Relaxed surfaces of Ni3In6Te (Fmm2)

Miller indices refer to the conventional cell with roughly a = 13.0 Å, b = 12.9 Å, c = 9.2 Å. A slab's termination, or an adsorbate's site, needn't be the most stable one. Unless it was free, the lattice is the bulk crystal's, which may come from another functional.

A (101) slab (36 In, 18 Ni and 6 Te atoms), relaxed in r2SCAN with the first 20 atoms held:
60
Lattice="8.074 0 0 0 12.9117 0 0 0 24.8373" pbc="T T F"
In 1.455 3.228 10.97
Te 7.991 6.456 10.972
In 1.455 9.684 10.97
In 2.798 6.456 11.099
In 6.798 1.648 11.938
In 6.798 11.264 11.938
Ni 4.626 0 12.2
In 4.637 4.414 12.184
In 4.637 8.497 12.184
Ni 7.407 4.256 12.349
Ni 7.407 8.656 12.349
Te 1.972 0 12.418
Ni 0.872 2.2 13.433
Ni 0.872 10.711 13.433
In 6.28 6.456 13.549
In 3.634 2.279 13.609
In 3.634 10.633 13.609
Ni 3.551 6.456 13.727
In 1.466 4.808 13.867
In 1.466 8.103 13.867
In 4.127 3.17 7.137
In 4.127 9.742 7.137
Te 2.636 0 7.258
In 5.575 0 7.57
In 7.551 2.158 7.87
In 7.551 10.754 7.87
In 1.187 4.778 8.2
In 1.187 8.134 8.2
Te 4.618 6.456 8.321
Ni 2.048 2.147 8.629
Ni 2.048 10.765 8.629
Ni 7.222 6.456 8.658
In 6.25 4.129 9.65
Ni 3.49 4.301 9.618
Ni 3.49 8.61 9.618
In 6.25 8.782 9.65
In 0.703 0 9.705
Ni 6.155 0 10.121
In 4.194 1.701 10.079
In 4.194 11.211 10.079
In 6.838 3.302 14.693
In 6.838 9.61 14.693
In 0.176 0 14.82
Te 5.284 0 14.846
Ni 2.136 6.456 15.705
Ni 4.785 2.218 16.045
In 4 4.769 16.006
In 4 8.143 16.006
Ni 4.785 10.693 16.045
In 1.962 2.178 16.235
In 1.962 10.733 16.235
In 0.584 4.886 16.939
In 0.584 8.025 16.939
Ni 6.222 4.134 17.017
Ni 6.222 8.778 17.017
Ni 0.879 0 17.23
In 3.692 0 17.508
In 6.972 1.683 17.543
In 6.972 11.229 17.543
Te 6.103 6.456 18.023

A (311) slab (36 In, 18 Ni and 6 Te atoms), relaxed in r2SCAN with the first 20 atoms held:
60
Lattice="7.9541 0 0 -0.1887 13.0996 0 0 0 24.7913" pbc="T T F"
In 2.431 0.101 10.974
In 3.833 3.328 10.972
In 3.793 9.938 10.997
In 4.994 13.056 11.058
In 1.17 5.033 11.918
In 1.119 8.276 11.967
Te 7.022 2.15 12.146
Ni 6.948 6.599 12.094
In 6.883 11.14 12.177
Ni 1.688 10.848 12.347
Ni 1.708 2.393 12.369
Te 4.307 6.673 12.416
Ni 3.376 4.379 13.39
In 0.874 0.024 13.484
In 6.167 8.841 13.518
Ni 3.312 8.899 13.484
In 6.114 4.463 13.609
Ni 6.09 0.173 13.665
In 3.884 1.776 13.819
In 3.793 11.576 13.804
In 6.455 3.159 7.064
In 6.219 9.754 7.062
In 0.093 6.07 7.319
In 2.37 4.309 7.352
In 5.152 6.582 7.454
Te 1.704 8.456 8.214
In 3.485 11.442 8.234
In 3.722 1.636 8.293
Te 7.027 0.062 8.391
Ni 1.677 0.006 8.57
Ni 4.551 4.19 8.651
Ni 4.216 8.8 8.682
In 0.851 2.468 9.457
Ni 5.85 10.904 9.591
In 3.181 6.246 9.696
In 0.619 10.866 9.715
Ni 6.017 2.215 9.752
In 6.665 4.901 9.95
Ni 0.598 6.76 9.956
In 6.415 8.288 10.008
In 1.256 3.358 14.735
In 2.479 6.52 14.74
In 1.082 9.956 14.709
In 7.615 6.67 14.82
Ni 4.617 0.122 15.629
In 6.386 11.674 15.938
In 6.414 1.843 16.059
Ni 7.157 4.345 16.058
Te 4.341 8.809 16.104
Ni 6.94 9.007 16.06
In 4.429 4.494 16.253
In 3.129 1.742 16.911
In 2.888 11.681 16.861
Ni 0.536 10.852 17.03
Ni 0.697 2.498 17.075
Ni 3.302 6.755 17.11
In 1.372 5.023 17.504
In 6.209 6.617 17.493
In 1.131 8.316 17.521
Te 0.564 0.144 18.022

A (111) slab (48 In, 24 Ni and 8 Te atoms), relaxed in r2SCAN with the first 28 atoms held:
80
Lattice="8.074 0 0 -2.7262 14.9823 0 0 0 27.4067" pbc="T T F"
In 4.071 0.083 12.048
In -1.329 7.574 12.048
In 1.414 3.871 12.108
In 4.087 11.362 12.108
Ni 1.9 1.369 13.11
Ni 0.82 6.339 13.056
Ni 4.574 8.861 13.11
Ni 3.494 13.83 13.056
In 3.582 6.182 13.169
In -1.818 13.673 13.169
Te 7.32 1.259 13.297
Te 1.92 8.75 13.297
In 4.071 2.922 13.72
In 6.802 4.775 13.687
In -1.329 10.414 13.72
In 1.402 12.266 13.687
Te 2.591 0.065 15.326
Ni 6.22 2.641 15.288
In 1.911 5.182 15.335
Te 5.265 7.556 15.326
Ni 0.82 10.132 15.288
In 4.585 12.673 15.335
In 5.472 0.001 15.436
Ni 4.681 4.961 15.397
In 0.072 7.492 15.436
Ni -0.719 12.452 15.397
In 0.908 2.618 15.48
In 3.582 10.109 15.48
In 2.579 7.489 7.03
In 5.253 14.98 7.03
In 4.731 1.501 8.575
In -0.669 8.993 8.575
In 2.968 3.943 8.731
In 6.071 6.372 8.723
In 5.642 11.435 8.731
In 0.671 13.863 8.723
Te -0.154 3.805 8.772
Te 2.52 11.296 8.772
Ni 7.352 1.336 9.11
Ni 3.477 6.484 9.117
Ni 1.952 8.827 9.11
Ni -1.923 13.975 9.117
In 1.574 1.153 10.294
In 1.215 6.652 10.321
In 4.248 8.644 10.294
In 3.889 14.143 10.321
In 4.645 5.008 10.936
In -0.755 12.5 10.936
In 6.148 2.601 11.031
In 0.748 10.092 11.031
Ni -0.709 5.065 11.073
Ni 1.965 12.556 11.073
Ni 3.507 2.525 11.225
Ni 6.181 10.016 11.225
In 4.132 2.863 16.885
In 6.831 4.665 16.869
In -1.268 10.354 16.885
In 1.431 12.157 16.869
In 7.375 1.092 17.466
In 1.975 8.583 17.466
Ni 2.077 1.294 17.563
Ni 0.803 6.15 17.581
Ni 4.751 8.785 17.563
Ni 3.477 13.641 17.581
In 3.641 6.128 17.742
In -1.759 13.619 17.742
In 1.438 3.988 18.834
In 4.112 11.479 18.834
In 4.431 0.124 18.896
In -0.969 7.615 18.896
Ni 3.603 2.548 19.316
Ni -0.907 5.045 19.285
Ni -1.798 10.039 19.316
Ni 1.767 12.536 19.285
In 6.536 2.49 19.855
In 1.136 9.982 19.855
In 1.377 1.221 20.16
Te 4.769 4.75 20.163
In 4.051 8.712 20.16
Te -0.631 12.241 20.163

A (011) slab (36 In, 18 Ni and 6 Te atoms), relaxed in r2SCAN with the first 20 atoms held:
60
Lattice="7.9541 0 0 0 13.2062 0 0 0 24.7237" pbc="T T F"
In 3.884 3.302 10.941
In 3.884 9.905 10.941
In 2.431 0 10.954
In 5.183 0 11.121
In 6.547 4.978 11.936
In 6.547 8.228 11.936
Ni 6.09 2.36 12.248
Ni 0.786 6.603 12.162
In 3.642 6.603 12.23
Ni 6.09 10.846 12.248
In 0.874 2.129 12.285
In 0.874 11.077 12.285
In 7.071 0 13.339
Ni 4.422 4.243 13.448
Ni 4.422 8.964 13.448
Te 1.782 4.558 13.546
Te 1.782 8.648 13.546
Ni 1.877 0 13.678
In 3.982 1.625 13.782
In 3.982 11.581 13.782
In 1.115 3.447 7.154
In 1.115 9.759 7.154
In 2.569 6.603 7.421
In 7.571 6.603 7.478
In 5.762 4.242 7.771
In 5.762 8.964 7.771
In 0.855 0 7.907
In 3.844 1.567 8.249
In 3.844 11.639 8.249
Ni 3.288 4.209 8.561
Ni 3.288 8.997 8.561
Ni 5.978 0 8.696
In 4.644 6.603 9.499
Te 7.068 2.115 9.628
Te 7.068 11.091 9.628
Ni 1.715 2.362 9.757
Ni 1.715 10.844 9.757
In 1.258 4.976 10.029
In 1.258 8.23 10.029
Ni 7.214 6.603 10.07
In 6.581 3.355 14.588
In 6.581 9.851 14.588
In 5.041 6.603 14.707
In 7.878 6.603 14.838
Ni 3.615 0 15.879
In 1.472 1.639 15.93
Ni 0.803 4.245 15.91
Ni 0.803 8.961 15.91
In 1.472 11.567 15.93
In 6.755 0 16.234
In 3.56 4.321 16.259
In 3.56 8.885 16.259
Ni 7.103 2.489 16.84
Ni 7.103 10.717 16.84
In 1.817 6.603 17.192
Ni 4.567 6.603 17.158
Te 4.696 1.868 17.428
In 6.654 5.004 17.427
In 6.654 8.203 17.427
Te 4.696 11.338 17.428
